Relaxed point defects in FMgSrP (P4/nmm)

Each is one defect in a periodic cell, named by the atoms that it adds and removes. Nearby atoms may have rearranged, and its site needn't be the most stable one. Unless it was free, the lattice is the bulk crystal's, which may come from another functional.

One P vacancy (F16Mg16P15Sr16, charge -1, atomic moments summing to 0.4 μB), relaxed in r2SCAN:
63
Lattice="-8.3705 -8.3705 0 8.3705 -8.3705 0 0 -8.3705 9.0465" pbc="T T T"
F -1.04 -15.691 0.013
F 1.052 -13.594 0.001
F -7.319 -9.419 0.002
F -5.227 -7.321 0.011
F -3.141 -5.232 -0.001
Sr 1.045 -11.504 1.349
Sr 1.046 -3.14 1.348
Sr 1.053 -15.691 1.425
Sr -3.139 -11.505 1.365
Sr 5.231 -11.508 1.365
Sr -3.147 -7.321 1.367
Sr 1.048 -7.321 1.355
Sr 5.243 -7.321 1.363
P -1.087 -17.812 2.983
P -5.249 -13.601 3.023
P -1.087 -13.574 2.984
P 3.182 -13.582 2.996
P -5.189 -9.43 2.997
P -1.022 -9.411 3.025
P 3.121 -9.414 3.023
P -1.022 -5.231 3.024
Mg -1.037 -19.844 4.509
Mg 1.043 -17.62 4.5
Mg -1.019 -15.692 4.531
Mg 1.043 -13.763 4.502
Mg -7.321 -13.584 4.542
Mg -3.143 -13.6 4.518
Mg 5.244 -13.606 4.52
Mg -5.237 -11.47 4.508
Mg -1.036 -11.541 4.509
Mg 3.133 -11.543 4.508
Mg -3.127 -9.406 4.52
Mg 1.05 -9.429 4.543
Mg 5.227 -9.414 4.516
Mg -1.021 -7.321 4.53
Mg 3.12 -7.322 4.526
Mg 3.112 -15.691 4.558
P 1.048 -19.805 6.004
P -3.185 -15.693 6.013
P 5.291 -15.691 6.026
P 1.048 -11.578 6.006
P -3.138 -11.504 6.026
P 5.233 -11.508 6.028
P 1.05 -7.321 6.046
Sr -1.037 -21.982 7.702
Sr -5.236 -17.771 7.697
Sr -1.087 -17.797 7.68
Sr 3.185 -17.801 7.683
Sr -5.235 -13.613 7.696
Sr -1.089 -13.587 7.679
Sr 3.184 -13.584 7.683
Sr -1.037 -9.402 7.703
F -3.132 -21.972 9.045
F -1.044 -19.868 9.037
F 3.137 -19.877 9.04
F -3.141 -17.781 9.045
F 1.048 -17.755 8.992
F 5.239 -17.782 9.045
F -1.03 -15.692 9.011
F 3.128 -15.693 9.016
F 1.048 -13.631 8.99
F -1.044 -11.516 9.037
F 3.137 -11.507 9.039

One interstitial F atom (F17Mg16P16Sr16, charge +1), loosely relaxed in r2SCAN:
65
Lattice="-8.3705 -8.3705 0 8.3705 -8.3705 0 0 -8.3705 9.0465" pbc="T T T"
F 1.042 -13.618 0.006
F 3.14 -7.23 0.032
F -3.134 -5.247 0.002
Sr -3.062 -11.565 1.153
Sr 0.964 -3.192 1.166
Sr 1.069 -15.696 1.327
Sr 1.053 -11.469 1.29
Sr 5.226 -11.47 1.282
Sr -3.158 -7.324 1.323
Sr 0.984 -7.302 1.308
Sr 5.297 -7.303 1.308
F -5.215 -8.056 2.644
P 3.14 -13.364 2.945
P -1.005 -17.782 2.958
P -1.044 -13.564 2.971
P -5.238 -10.691 2.99
P -1.089 -9.407 2.96
P 3.142 -9.2 2.983
P -1.052 -5.19 2.965
P -5.232 -13.09 3.109
Mg 3.14 -15.531 4.331
Mg 1.109 -17.971 4.438
Mg -0.987 -15.686 4.432
Mg 1.067 -13.52 4.444
Mg 5.211 -13.519 4.446
Mg -3.21 -9.596 4.43
Mg -1.105 -7.311 4.43
Mg -3.119 -17.703 4.464
Mg -7.408 -13.501 4.518
Mg -3.058 -13.5 4.522
Mg -1.004 -11.467 4.473
Mg 7.281 -11.469 4.476
Mg 3.139 -11.373 4.47
Mg 1.027 -9.331 4.459
Mg -5.229 -15.601 4.597
Mg -5.234 -11.638 5.221
P 1.14 -15.755 5.825
P 5.142 -15.753 5.826
P -3.107 -15.619 5.962
P 1.058 -11.44 5.966
P 5.222 -11.442 5.97
P 1.017 -7.247 5.958
P 0.899 -19.885 6.171
P -2.994 -11.507 6.172
Sr -1.01 -21.975 7.643
Sr -5.233 -17.82 7.641
Sr -1.052 -17.775 7.641
Sr -1.078 -13.606 7.638
Sr 3.139 -13.613 7.574
Sr -1.035 -9.401 7.639
Sr 3.141 -17.656 7.734
Sr -5.234 -13.651 7.812
F 1.039 -13.656 8.931
F 5.242 -13.659 8.931
F 3.137 -11.568 8.895
F -0.993 -19.87 8.972
F 3.138 -19.818 8.993
F -3.154 -17.775 9.006
F 1.038 -17.714 9.013
F 5.246 -17.716 9.014
F -5.237 -15.753 8.995
F -1.062 -15.689 8.984
F 7.345 -15.689 8.987
F -1.088 -11.506 8.959
F 1.063 -9.405 9.009

One interstitial F atom (F17Mg16P16Sr16, charge -1), loosely relaxed in r2SCAN:
65
Lattice="-8.3705 -8.3705 0 8.3705 -8.3705 0 0 -8.3705 9.0465" pbc="T T T"
F -1.042 -11.499 0.003
F 3.133 -11.499 0.003
F -3.126 -9.413 0.002
F 5.221 -9.412 0
F -3.131 -5.235 0.004
F 5.225 -5.236 0.004
F -1.045 -3.148 0.004
F 3.136 -3.147 0.005
F 1.047 -9.44 0.054
F -1.071 -7.325 0.058
F 3.16 -7.325 0.057
F 1.047 -5.207 0.058
Sr 1.044 -15.686 1.166
Sr -3.137 -11.51 1.364
Sr 1.046 -11.515 1.376
Sr 5.229 -11.508 1.363
Sr -3.146 -7.325 1.374
Sr 1.045 -7.325 1.359
Sr 5.236 -7.326 1.375
Sr 1.045 -3.13 1.371
P -1.118 -17.856 3
P -5.24 -13.611 3.047
P -1.1 -13.545 3.007
P 3.196 -13.544 3.006
P -5.156 -9.488 2.996
P -1.036 -9.406 3.049
P 3.128 -9.407 3.049
P -1.038 -5.242 3.046
F 1.056 -15.743 3.491
Mg 1.048 -17.689 4.446
Mg -1.051 -19.876 4.527
Mg -3.135 -17.791 4.529
Mg -5.23 -15.693 4.542
Mg -0.952 -15.698 4.463
Mg 3.043 -15.699 4.459
Mg 1.047 -13.685 4.48
Mg -7.325 -13.6 4.544
Mg -3.131 -13.6 4.528
Mg 5.224 -13.6 4.53
Mg -5.224 -11.504 4.526
Mg -1.047 -11.514 4.527
Mg 3.14 -11.514 4.527
Mg -3.143 -9.423 4.53
Mg 1.046 -9.417 4.545
Mg -1.048 -7.323 4.543
P 1.048 -19.845 5.994
P -3.109 -15.695 6.002
P 5.2 -15.698 6
P 1.046 -11.533 6.009
P -3.135 -11.513 6.053
P 5.228 -11.509 6.05
P 1.047 -7.324 6.057
P 1.044 -15.686 6.282
Sr -1.078 -21.939 7.673
Sr -5.2 -17.817 7.68
Sr -1.019 -17.761 7.697
Sr 3.111 -17.761 7.696
Sr -5.2 -13.569 7.676
Sr -1.021 -13.629 7.703
Sr 3.115 -13.627 7.703
Sr -1.077 -9.447 7.679
F 1.046 -21.93 8.99
F -5.194 -15.692 8.995
F 7.285 -15.691 8.994
F 1.047 -9.45 8.995

One interstitial P atom (F16Mg16P17Sr16, charge +1), loosely relaxed in r2SCAN:
65
Lattice="-8.3705 -8.3705 0 8.3705 -8.3705 0 0 -8.3705 9.0465" pbc="T T T"
F 3.13 -11.819 0.237
F 0.879 -9.446 0.185
F 5.398 -9.445 0.194
F 3.138 -7.269 0.218
Sr 0.998 -15.754 1.226
Sr -3.102 -7.385 1.222
Sr -3.185 -11.519 1.337
Sr 1.084 -3.152 1.338
Sr 0.903 -11.63 1.425
Sr 5.363 -11.63 1.424
Sr 0.984 -7.261 1.429
Sr 5.286 -7.258 1.435
P -5.238 -9.49 2.789
P 3.136 -13.49 2.911
P -0.991 -17.8 3.026
P -1.054 -13.595 3.042
P -1.113 -9.427 3.03
P 3.136 -9.392 2.984
P -1.056 -5.219 3.04
P -5.241 -13.569 3.088
Mg 3.135 -15.66 3.961
Mg -1.029 -15.714 4.435
Mg 1.082 -13.516 4.441
Mg 5.184 -13.514 4.447
Mg -1.079 -7.34 4.432
Mg 1.149 -17.789 4.494
Mg 3.132 -11.448 4.508
Mg -3.254 -9.424 4.49
Mg 1.019 -9.414 4.484
Mg 5.25 -9.41 4.487
Mg 3.134 -7.318 4.515
Mg -1.023 -19.851 4.559
Mg -7.337 -13.577 4.568
Mg -3.146 -13.58 4.567
Mg -5.242 -11.477 4.6
Mg -1.081 -11.485 4.556
P 1.152 -15.571 5.942
P 5.094 -15.581 5.937
P -3.083 -15.705 6.001
P 1.049 -11.493 5.991
P 5.216 -11.493 5.992
P 0.973 -7.336 5.995
P 1.029 -19.847 6.068
P -3.139 -11.478 6.059
P 3.115 -16.612 6.182
Sr -1.074 -21.955 7.67
Sr -5.237 -17.837 7.674
Sr -1.041 -17.832 7.681
Sr -5.237 -13.638 7.689
Sr -1.028 -13.584 7.673
Sr 3.133 -13.644 7.72
Sr -1.058 -9.466 7.682
Sr 3.142 -17.994 8.57
F 0.989 -22.015 9.01
F -1.095 -19.916 9.038
F -3.122 -17.829 8.97
F -5.237 -15.721 8.987
F -1.009 -15.7 8.984
F 7.276 -15.7 8.983
F -3.093 -13.642 9.011
F 1.041 -13.619 9.042
F 5.23 -13.619 9.04
F 3.134 -11.557 8.994
F -1.008 -11.546 9.042
F 1.02 -9.458 8.976

One interstitial P atom (F16Mg16P17Sr16, charge +3), loosely relaxed in r2SCAN:
65
Lattice="-8.3705 -8.3705 0 8.3705 -8.3705 0 0 -8.3705 9.0465" pbc="T T T"
F -5.234 -11.479 0.021
F -1.093 -11.501 0.028
F 3.182 -11.494 0.025
F -1.044 -3.11 0.022
F -3.216 -9.407 0.086
F 5.31 -9.408 0.087
Sr 1.044 -15.542 0.859
Sr 1.046 -11.432 1.28
Sr -3.089 -7.253 1.316
Sr 1.045 -7.288 1.331
Sr 5.181 -7.256 1.318
Sr 1.047 -3.182 1.32
Sr -3.142 -11.539 1.359
Sr 5.231 -11.541 1.356
P -5.253 -13.573 3.012
P -1.118 -13.586 2.965
P 3.211 -13.586 2.966
P -1.125 -9.399 3.004
P 3.219 -9.397 3.009
P -1.022 -5.199 3.018
P -0.77 -17.753 3.22
P -5.511 -9.385 3.229
P 1.045 -16.456 3.53
Mg 1.046 -13.545 4.294
Mg -3.188 -13.552 4.498
Mg 5.281 -13.549 4.499
Mg -1.07 -11.503 4.484
Mg 3.164 -11.502 4.484
Mg 1.046 -9.434 4.495
Mg -1.044 -7.327 4.518
Mg 3.141 -7.324 4.52
Mg 1.049 -5.324 4.512
Mg -0.99 -19.984 4.628
Mg -3.146 -17.748 4.616
Mg -1.227 -15.545 4.552
Mg 3.318 -15.544 4.551
Mg -5.287 -11.619 4.628
Mg -3.129 -9.383 4.615
Mg 1.043 -18.133 5.182
P 1.048 -15.747 5.764
P 1.047 -11.57 5.942
P -3.166 -11.479 6.014
P 5.259 -11.471 6.014
P 1.049 -7.382 6.023
P -3.157 -15.651 6.063
P 5.25 -15.651 6.054
P 1.045 -20.164 6.24
Sr -1.12 -21.949 7.678
Sr -5.242 -17.804 7.661
Sr -5.161 -13.575 7.678
Sr -1.064 -13.511 7.68
Sr 3.16 -13.51 7.678
Sr -1.035 -9.435 7.659
Sr -1.178 -17.795 7.828
Sr 3.273 -17.789 7.827
F 1.046 -21.81 8.932
F 1.047 -17.723 8.963
F -5.137 -15.686 8.97
F 7.228 -15.688 8.967
F -1.018 -15.645 8.98
F 3.111 -15.642 8.983
F -3.099 -13.563 9.029
F 1.048 -13.615 8.954
F 5.191 -13.564 9.033
F 1.046 -9.445 9.013

One interstitial P atom (F16Mg16P17Sr16, charge -1), loosely relaxed in r2SCAN:
65
Lattice="-8.3705 -8.3705 0 8.3705 -8.3705 0 0 -8.3705 9.0465" pbc="T T T"
F -1.024 -11.47 0.042
F -3.092 -9.393 0.041
F 1.049 -9.394 0.044
F -1.024 -7.316 0.041
Sr 1.13 -15.588 1.23
Sr 5.192 -11.561 1.24
Sr 5.187 -7.222 1.235
Sr 1.127 -3.194 1.232
Sr -3.102 -11.471 1.396
Sr 1.054 -11.471 1.394
Sr -3.102 -7.315 1.394
Sr 1.054 -7.315 1.393
P 7.348 -10.465 2.839
P -1.021 -16.69 2.851
P -5.211 -13.579 3.032
P 3.164 -13.578 3.033
P -5.248 -9.395 3.011
P 3.204 -9.394 3.014
P -1.024 -13.424 3.093
P -1.019 -9.391 3.062
P -1.023 -5.36 3.092
Mg -2.905 -17.767 4.348
Mg 0.86 -17.769 4.347
Mg -5.146 -15.707 4.523
Mg 3.1 -15.71 4.521
Mg -7.273 -13.626 4.531
Mg 5.227 -13.63 4.532
Mg -3.146 -13.525 4.529
Mg 1.099 -13.529 4.53
Mg 3.223 -11.45 4.525
Mg -5.269 -11.449 4.522
Mg -3.15 -9.393 4.526
Mg 1.107 -9.392 4.531
Mg -1.022 -11.434 4.596
Mg -1.022 -7.35 4.598
Mg -1.023 -20.122 4.812
Mg -1.022 -15.405 4.805
P 5.207 -15.697 6.045
P -3.161 -11.459 6.045
P 1.117 -11.462 6.047
P 1.118 -7.323 6.047
P 1.097 -19.867 6.102
P -3.136 -15.659 6.094
P 1.092 -15.664 6.096
P 5.23 -11.501 6.099
Sr -1.026 -21.907 7.707
Sr -5.162 -17.764 7.683
Sr -1.021 -17.764 7.735
Sr 3.121 -17.763 7.681
Sr -5.206 -13.579 7.657
Sr -1.024 -13.62 7.708
Sr 3.164 -13.577 7.658
Sr -1.024 -9.391 7.721
F 7.343 -15.606 8.894
F -1.026 -11.547 8.893
F -3.12 -21.886 9.029
F 1.073 -21.884 9.027
F -5.143 -19.855 9.03
F 3.101 -19.865 9.023
F -7.281 -17.762 9.03
F 5.233 -17.764 9.031
F -5.142 -15.67 9.026
F 3.098 -15.662 9.02
F -3.119 -13.639 9.03
F 1.074 -13.641 9.028

One interstitial P atom (F16Mg16P17Sr16, charge +2, atomic moments summing to 0.5 μB), loosely relaxed in r2SCAN:
65
Lattice="-8.3705 -8.3705 0 8.3705 -8.3705 0 0 -8.3705 9.0465" pbc="T T T"
F -1.097 -11.543 0.014
F -1.008 -3.172 0.012
F 3.134 -7.3 0.111
F 3.131 -11.824 0.246
F 0.893 -9.453 0.167
F 5.371 -9.451 0.168
Sr 0.961 -15.74 1.204
Sr -3.066 -7.368 1.204
Sr 0.911 -11.617 1.425
Sr 5.355 -11.613 1.424
Sr -3.177 -11.531 1.353
Sr 1.012 -7.271 1.403
Sr 5.251 -7.27 1.406
Sr 1.072 -3.162 1.351
P 3.135 -13.469 2.9
P -5.238 -9.491 2.869
P -0.998 -17.791 3.034
P -1.107 -9.422 3.035
P 3.133 -9.389 2.988
P -5.239 -13.57 3.081
P -1.04 -13.603 3.055
P -1.066 -5.233 3.052
Mg 3.132 -15.626 3.881
Mg -1.063 -15.71 4.436
Mg 1.091 -13.492 4.44
Mg 5.175 -13.492 4.441
Mg -1.04 -7.339 4.434
Mg 1.102 -17.837 4.484
Mg 3.132 -11.435 4.519
Mg -3.207 -9.468 4.484
Mg 1.025 -9.41 4.499
Mg 5.242 -9.41 4.499
Mg 3.133 -7.315 4.517
Mg -1.032 -19.863 4.568
Mg -7.333 -13.581 4.569
Mg -3.146 -13.58 4.569
Mg -5.239 -11.504 4.626
Mg -1.073 -11.495 4.57
P 1.221 -15.589 5.916
P 5.049 -15.59 5.918
P -3.082 -15.702 6.014
P 1.051 -11.499 6.006
P 5.214 -11.498 6.005
P 0.977 -7.332 6.013
P 1.03 -19.851 6.08
P 3.134 -16.598 6.111
P -3.137 -11.48 6.08
Sr -1.059 -21.934 7.683
Sr -1.061 -17.85 7.698
Sr -5.237 -17.821 7.683
Sr -5.236 -13.659 7.71
Sr -1.044 -13.565 7.682
Sr 3.134 -13.568 7.73
Sr -1.043 -9.478 7.698
Sr 3.132 -18.047 8.485
F 0.988 -22.004 9.016
F -3.132 -17.832 9.003
F -5.238 -15.73 9.029
F -0.986 -15.699 8.96
F 7.251 -15.697 8.962
F -3.09 -13.631 9.016
F 1.042 -13.616 9.029
F 5.225 -13.615 9.031
F 3.133 -11.523 9.035
F 1.029 -9.46 9.004

One interstitial Sr atom (F16Mg16P16Sr17, charge +2), loosely relaxed in r2SCAN:
65
Lattice="-8.3705 -8.3705 0 8.3705 -8.3705 0 0 -8.3705 9.0465" pbc="T T T"
F -3.176 -13.585 0.082
F -5.22 -11.541 0.084
F -1.085 -11.497 0.083
F 3.151 -11.503 0.082
F -3.13 -9.451 0.083
F 5.194 -9.461 0.08
F 1.033 -9.428 0.074
F -1.056 -7.337 0.076
F 3.121 -7.338 0.074
F -3.13 -5.223 0.082
F 1.033 -5.248 0.075
F -1.088 -3.177 0.082
Sr 1.035 -11.518 1.403
Sr -3.144 -7.336 1.405
Sr 1.033 -7.338 1.421
Sr 5.213 -7.339 1.399
Sr 1.031 -3.155 1.402
Sr -3.152 -11.519 1.471
Sr 5.217 -11.525 1.475
Sr 1.051 -15.713 2.267
P -5.207 -13.581 3.035
P -1.093 -9.467 3.04
P 3.159 -9.465 3.035
P -1.092 -5.213 3.037
P -1.022 -17.77 3.142
P -1.028 -13.643 3.138
P -5.264 -9.408 3.148
P 3.106 -13.643 3.152
Mg 1.035 -9.481 4.471
Mg -1.105 -7.338 4.47
Mg 3.181 -7.338 4.464
Mg 1.036 -5.196 4.468
Mg -1.051 -19.894 4.562
Mg -3.15 -17.794 4.563
Mg -3.149 -13.621 4.565
Mg 5.225 -13.619 4.573
Mg -5.246 -11.527 4.569
Mg -1.051 -11.525 4.565
Mg 3.123 -11.52 4.57
Mg -3.147 -9.427 4.572
Mg 1.038 -17.856 4.716
Mg -1.108 -15.707 4.709
Mg 3.185 -15.71 4.721
Mg 1.034 -13.564 4.716
P 1.041 -7.338 5.729
P 1.036 -19.943 6.1
P -3.198 -15.708 6.099
P 1.036 -15.71 6.106
P 5.272 -15.71 6.102
P -3.148 -11.526 6.06
P 1.034 -11.476 6.102
P 5.222 -11.518 6.059
Sr -1.276 -21.765 7.658
Sr -5.032 -18.008 7.661
Sr -5.034 -13.409 7.661
Sr -1.276 -9.65 7.656
Sr -1.041 -17.78 7.803
Sr 3.107 -17.784 7.803
Sr -1.04 -13.635 7.802
Sr 3.107 -13.63 7.806
Sr -7.355 -15.706 8.362
F 1.035 -21.874 8.984
F -5.156 -15.708 9.01
F 7.185 -15.71 8.979
F 1.036 -9.536 8.992

One interstitial Mg atom (F16Mg17P16Sr16, charge +2), loosely relaxed in r2SCAN:
65
Lattice="-8.3705 -8.3705 0 8.3705 -8.3705 0 0 -8.3705 9.0465" pbc="T T T"
F 3.102 -11.793 0.139
F -3.423 -5.261 0.137
F 1.248 -13.638 0.17
F -5.264 -7.12 0.165
Mg 3.099 -13.638 0.838
Sr -3.164 -11.533 1.307
Sr 1.043 -7.327 1.314
Sr 5.2 -7.336 1.308
Sr 1.038 -3.171 1.31
Sr 0.871 -15.868 1.469
Sr 0.886 -11.377 1.469
Sr 5.351 -11.394 1.47
Sr -3.005 -7.479 1.472
P -1.064 -17.808 3.049
P -5.245 -13.617 2.984
P -1.025 -13.617 3.003
P 3.125 -9.471 3.008
P -5.245 -9.394 3.005
P -1.055 -9.427 3.044
P -1.096 -5.247 3.009
P 3.13 -13.615 3.187
Mg -3.122 -13.616 4.422
Mg -5.243 -11.494 4.42
Mg 3.128 -7.366 4.428
Mg 1.007 -5.244 4.43
Mg 1.037 -17.804 4.54
Mg -1.061 -15.705 4.537
Mg -1.059 -11.527 4.536
Mg 7.313 -11.53 4.544
Mg -3.153 -9.431 4.538
Mg 1.038 -9.427 4.547
Mg 5.214 -9.43 4.545
Mg -1.056 -7.334 4.545
Mg 3.126 -15.745 4.59
Mg 0.996 -13.617 4.589
Mg 5.257 -13.616 4.601
Mg 3.127 -11.489 4.597
P 1.061 -19.914 5.99
P -3.171 -15.685 5.991
P -3.174 -11.545 5.986
P 1.062 -7.311 5.993
P 1.019 -15.724 6.05
P 5.229 -15.725 6.054
P 1.019 -11.513 6.052
P 5.233 -11.507 6.058
Sr -5.217 -13.6 7.069
Sr -1.005 -21.994 7.736
Sr -1.062 -17.803 7.67
Sr 3.121 -17.839 7.713
Sr -5.252 -17.746 7.734
Sr -1.093 -13.62 7.71
Sr 3.13 -13.613 7.719
Sr -1.069 -9.443 7.671
F -1.042 -19.895 9.041
F -3.153 -17.779 9.042
F 1.036 -17.818 9.039
F 5.205 -17.833 9.041
F -1.077 -15.704 9.04
F 3.122 -15.731 9.028
F 7.316 -15.72 9.04
F 1.014 -13.62 9.027
F 5.24 -13.619 9.032
F -1.088 -11.539 9.042
F 3.123 -11.501 9.032
F 1.024 -9.425 9.041

F in place of one P atom (F17Mg16P15Sr16, charge +1, atomic moments summing to 0.2 μB), loosely relaxed in r2SCAN:
64
Lattice="-8.3705 -8.3705 0 8.3705 -8.3705 0 0 -8.3705 9.0465" pbc="T T T"
F -1.058 -15.691 0.013
F -3.126 -13.593 0.04
F 1.049 -13.586 0.011
F -5.221 -11.497 0.043
F -1.055 -11.518 0.043
F 3.151 -11.516 0.043
F -7.322 -9.427 0.012
F -3.146 -9.425 0.041
F 5.246 -9.419 0.04
F -5.215 -7.321 0.01
F -3.145 -5.216 0.042
F -1.054 -3.124 0.043
Sr 1.049 -15.691 1.32
Sr -3.136 -11.507 1.413
Sr 1.048 -11.488 1.363
Sr 5.234 -11.504 1.414
Sr -3.117 -7.321 1.356
Sr 1.049 -7.321 1.373
Sr 5.213 -7.321 1.362
Sr 1.048 -3.154 1.362
P -1.057 -17.802 3.027
P -1.056 -13.582 3.027
P 3.154 -13.584 3.024
P -5.216 -9.429 3.023
P -5.23 -13.602 3.059
P -1.042 -9.412 3.058
P 3.141 -9.412 3.06
P -1.042 -5.231 3.058
Mg 1.049 -17.807 4.434
Mg -1.067 -15.692 4.423
Mg 3.164 -15.692 4.421
Mg 1.05 -13.577 4.438
Mg -1.049 -19.877 4.555
Mg -3.133 -17.791 4.557
Mg -5.223 -15.692 4.557
Mg -7.322 -13.595 4.557
Mg -3.133 -13.593 4.556
Mg 5.23 -13.595 4.554
Mg -5.225 -11.506 4.554
Mg -1.048 -11.507 4.555
Mg 3.146 -11.508 4.554
Mg -3.14 -9.419 4.553
Mg 1.049 -9.418 4.557
Mg -1.051 -7.322 4.555
F 1.05 -15.693 4.686
P 1.049 -19.81 6.044
P -3.064 -15.692 6.037
P 5.162 -15.694 6.033
P 1.049 -11.571 6.044
P -3.137 -11.505 6.057
P 5.234 -11.508 6.057
P 1.048 -7.321 6.065
Sr -1.045 -21.968 7.729
Sr -5.228 -17.788 7.73
Sr -5.228 -13.595 7.73
Sr -1.044 -9.416 7.729
Sr -1.094 -17.838 7.756
Sr 3.193 -17.84 7.754
Sr -1.093 -13.546 7.755
Sr 3.192 -13.545 7.755
F 1.05 -17.763 9.027
F -1.018 -15.692 9.022
F 3.118 -15.693 9.023
F 1.05 -13.622 9.028

F in place of one Sr atom (F17Mg16P16Sr15, charge -1), loosely relaxed in r2SCAN:
64
Lattice="-8.3705 -8.3705 0 8.3705 -8.3705 0 0 -8.3705 9.0465" pbc="T T T"
F -5.218 -11.489 0.048
F 1.032 -9.334 0.03
F -1.083 -3.117 0.032
F -3.19 -13.536 0.065
F -1.082 -11.393 0.055
F 3.145 -11.392 0.059
F -3.102 -9.363 0.075
F 5.17 -9.365 0.064
F -1.058 -7.298 0.076
F 3.114 -7.301 0.078
F -3.115 -5.163 0.064
F 1.027 -5.274 0.172
Sr -3.166 -11.453 1.405
Sr 1.031 -11.446 1.375
Sr 5.236 -11.449 1.398
Sr -3.197 -7.257 1.421
Sr 5.256 -7.264 1.418
Sr 1.03 -3.061 1.374
Sr 1.03 -7.297 1.463
P -1.175 -13.497 3.004
P 3.237 -13.488 3.008
P -1.14 -17.779 3.069
P -5.254 -13.543 3.1
P -5.17 -9.407 3.064
P -1.028 -9.337 3.118
P 3.099 -9.339 3.114
P -1.059 -5.173 3.103
Mg 1.028 -13.627 4.222
Mg 1.03 -17.684 4.43
Mg -1.078 -15.623 4.449
Mg 3.133 -15.622 4.445
Mg -1.185 -11.47 4.489
Mg 3.232 -11.467 4.491
Mg -1.082 -19.807 4.589
Mg -3.153 -17.719 4.613
Mg -5.223 -15.594 4.621
Mg -7.341 -13.503 4.592
Mg -3.169 -13.536 4.599
Mg 5.228 -13.535 4.606
Mg -5.232 -11.435 4.584
Mg -3.157 -9.349 4.61
Mg 1.036 -9.179 4.571
Mg -1.087 -7.223 4.628
P 1.022 -11.434 5.712
P 1.028 -19.739 6.033
P 1.03 -15.543 5.95
P -3.109 -15.624 6.06
P 5.162 -15.626 6.058
P -3.133 -11.451 6.117
P 5.18 -11.446 6.121
P 1.033 -7.21 6.093
F 1.051 -12.102 7.319
Sr -1.058 -17.72 7.721
Sr 3.12 -17.723 7.717
Sr -1.032 -21.925 7.838
Sr -5.212 -17.662 7.829
Sr -5.275 -13.553 7.836
Sr -1.068 -13.61 7.786
Sr 3.13 -13.611 7.793
Sr -1.085 -9.293 7.817
F 1.04 -9.675 8.804
F 1.032 -21.68 8.975
F -5.032 -15.621 8.977
F 7.079 -15.622 8.962

F in place of one Sr atom (F17Mg16P16Sr15, charge -3), loosely relaxed in r2SCAN:
64
Lattice="-8.3705 -8.3705 0 8.3705 -8.3705 0 0 -8.3705 9.0465" pbc="T T T"
F 1.043 -9.427 0.027
F -1.06 -7.324 0.03
F 3.144 -7.324 0.028
F 1.043 -5.222 0.026
Sr -3.143 -11.511 1.34
Sr 5.228 -11.509 1.34
Sr 1.041 -11.543 1.351
Sr -3.175 -7.325 1.352
Sr 1.043 -7.324 1.356
Sr 5.26 -7.323 1.351
Sr 1.043 -3.107 1.352
P -1.171 -17.91 2.96
P -5.251 -13.622 3.044
P -1.168 -13.483 2.964
P 3.26 -13.478 2.958
P -5.115 -9.536 2.965
P -1.031 -9.4 3.044
P 3.122 -9.403 3.041
P -1.033 -5.248 3.043
F 1.047 -15.693 3.328
Mg 1.041 -17.653 4.28
Mg -0.91 -15.697 4.276
Mg 2.997 -15.691 4.273
Mg 1.046 -13.736 4.278
Mg -5.22 -15.697 4.539
Mg -7.327 -13.589 4.54
Mg -3.132 -13.594 4.523
Mg 5.219 -13.591 4.524
Mg -5.225 -11.503 4.519
Mg -1.057 -11.518 4.521
Mg 3.147 -11.518 4.521
Mg 7.311 -11.502 4.523
Mg -3.151 -9.425 4.522
Mg 1.045 -9.429 4.541
Mg 5.239 -9.427 4.524
Mg -1.062 -7.324 4.539
P 1.045 -19.811 5.944
P -3.067 -15.695 5.942
P 5.154 -15.695 5.941
P 1.044 -11.579 5.943
P 1.044 -7.324 6.019
P -3.142 -11.508 6.059
P 5.228 -11.509 6.064
P 1.044 -15.695 6.174
Sr -1.013 -17.751 7.637
Sr 3.101 -17.753 7.639
Sr -1.014 -13.639 7.637
Sr 3.101 -13.637 7.637
Sr -1.036 -21.985 7.751
Sr -5.248 -17.775 7.752
Sr -5.248 -13.615 7.753
Sr -1.037 -9.405 7.75
F 1.043 -21.737 8.879
F -4.993 -15.695 8.874
F 7.079 -15.695 8.873
F 1.043 -9.658 8.875
F -1.058 -19.831 9.028
F 3.144 -19.832 9.031
F -3.093 -17.796 9.027
F 5.181 -17.795 9.028
F -3.093 -13.594 9.028
F 5.181 -13.594 9.026
F -1.058 -11.559 9.029
F 3.144 -11.558 9.029

F in place of one Sr atom (F17Mg16P16Sr15, charge -2, atomic moments summing to 0.5 μB), relaxed in r2SCAN:
64
Lattice="-8.3705 -8.3705 0 8.3705 -8.3705 0 0 -8.3705 9.0465" pbc="T T T"
F -3.211 -13.521 0.044
F -1.079 -11.411 0.042
F 3.137 -11.411 0.041
F -3.11 -9.367 0.043
F 1.03 -9.386 0.024
F 5.169 -9.365 0.045
F -3.103 -5.152 0.049
F -5.157 -11.444 0.096
F -1.051 -7.303 0.054
F 3.108 -7.304 0.055
F -1.16 -3.072 0.102
F 1.033 -5.402 0.332
Sr 1.028 -3.07 1.286
Sr 1.029 -11.504 1.375
Sr -3.143 -11.441 1.417
Sr 5.198 -11.439 1.418
Sr -3.183 -7.259 1.391
Sr 5.242 -7.255 1.389
Sr 1.029 -7.397 1.493
P -1.151 -13.492 3.005
P 3.214 -13.491 3.007
P -1.131 -17.769 3.057
P -5.232 -13.543 3.104
P -5.176 -9.4 3.058
P -1.076 -9.319 3.063
P 3.14 -9.32 3.06
P -1.073 -5.172 3.105
Mg 1.031 -13.602 4.312
Mg 1.032 -17.7 4.421
Mg -1.061 -15.624 4.445
Mg 3.125 -15.625 4.446
Mg -1.149 -11.444 4.48
Mg 3.217 -11.443 4.48
Mg 1.032 -9.249 4.494
Mg -1.075 -19.806 4.569
Mg -3.139 -17.713 4.593
Mg -5.215 -15.606 4.596
Mg -7.338 -13.512 4.563
Mg -3.148 -13.528 4.6
Mg 5.213 -13.528 4.6
Mg -5.23 -11.436 4.57
Mg -3.166 -9.344 4.594
Mg -1.09 -7.236 4.597
P 1.035 -11.426 5.655
P 1.033 -19.759 6.024
P -3.105 -15.624 6.049
P 1.032 -15.584 5.961
P 5.17 -15.624 6.049
P 1.033 -7.247 6.044
P -3.128 -11.435 6.103
P 5.196 -11.433 6.101
Sr -1.061 -17.722 7.706
Sr 3.121 -17.722 7.707
Sr -1.057 -21.929 7.806
Sr -5.254 -17.693 7.812
Sr -5.256 -13.561 7.808
Sr -0.977 -13.543 7.821
Sr 3.029 -13.544 7.816
F 1.015 -12.023 7.795
Sr -1.054 -9.324 7.819
F 1.029 -21.696 8.925
F -5.017 -15.63 8.936
F 7.078 -15.628 8.936
F 1.033 -9.509 8.919
